Relaxed surfaces of CuZn2Ag3 (C2/m)

Miller indices refer to the conventional cell with roughly a = 8.6 Å, b = 3.9 Å, c = 5.6 Å, beta = 106.0°. A slab's termination, or an adsorbate's site, needn't be the most stable one. Unless it was free, the lattice is the bulk crystal's, which may come from another functional.

A (11-2) slab (15 Ag, 5 Cu and 10 Zn atoms), relaxed in r2SCAN:
30
Lattice="4.8104 0 0 -0.144 8.3331 0 0 0 23.6534" pbc="T T F"
Ag 2.298 4.145 7.21
Ag 4.699 5.674 7.21
Zn 2.339 1.339 7.259
Ag 4.713 2.655 7.262
Zn 2.285 7.019 7.261
Cu 0.088 0.009 7.452
Ag 3.186 0.081 9.542
Cu 3.173 2.782 9.481
Zn 0.656 4.151 9.471
Zn 0.783 1.432 9.551
Ag 3.036 5.473 9.612
Ag 0.636 6.944 9.65
Ag 1.629 2.943 11.665
Ag 4.001 1.468 11.827
Zn 4.043 4.284 11.782
Cu 1.524 5.635 11.827
Zn 3.815 6.986 11.871
Ag 1.419 8.327 11.989
Ag 2.412 4.326 14.003
Ag 0.011 5.797 14.041
Zn 2.409 1.505 14.102
Ag 0.006 2.856 14.111
Cu 0.018 0.155 14.172
Zn 2.392 7.119 14.182
Cu 3.104 2.928 16.202
Ag 3.289 0.282 16.391
Zn 0.853 1.597 16.394
Zn 0.763 4.251 16.392
Ag 3.159 5.596 16.443
Ag 0.749 7.125 16.444

A (100) slab (12 Ag, 4 Cu and 8 Zn atoms), relaxed in r2SCAN:
24
Lattice="3.9762 0 0 0 5.545 0 0 0 29.6773" pbc="T T F"
Ag 0 5.405 7.341
Zn 0 2.81 7.439
Ag 1.988 1.379 8.494
Cu 1.988 4.137 8.66
Ag 0 2.774 10.058
Zn 0 5.485 10.054
Zn 1.988 4.107 11.337
Ag 1.988 1.23 11.43
Cu 0 5.494 12.728
Ag 0 2.692 12.839
Ag 1.988 4.26 14.038
Zn 1.988 1.387 14.233
Zn 0 0.06 15.445
Ag 0 2.732 15.64
Ag 1.988 4.3 16.839
Cu 1.988 1.498 16.95
Ag 0 0.217 18.247
Zn 0 2.885 18.34
Zn 1.988 1.507 19.623
Ag 1.988 4.218 19.62
Cu 0 2.855 21.017
Ag 0 0.068 21.184
Zn 1.988 4.182 22.238
Ag 1.988 1.587 22.336
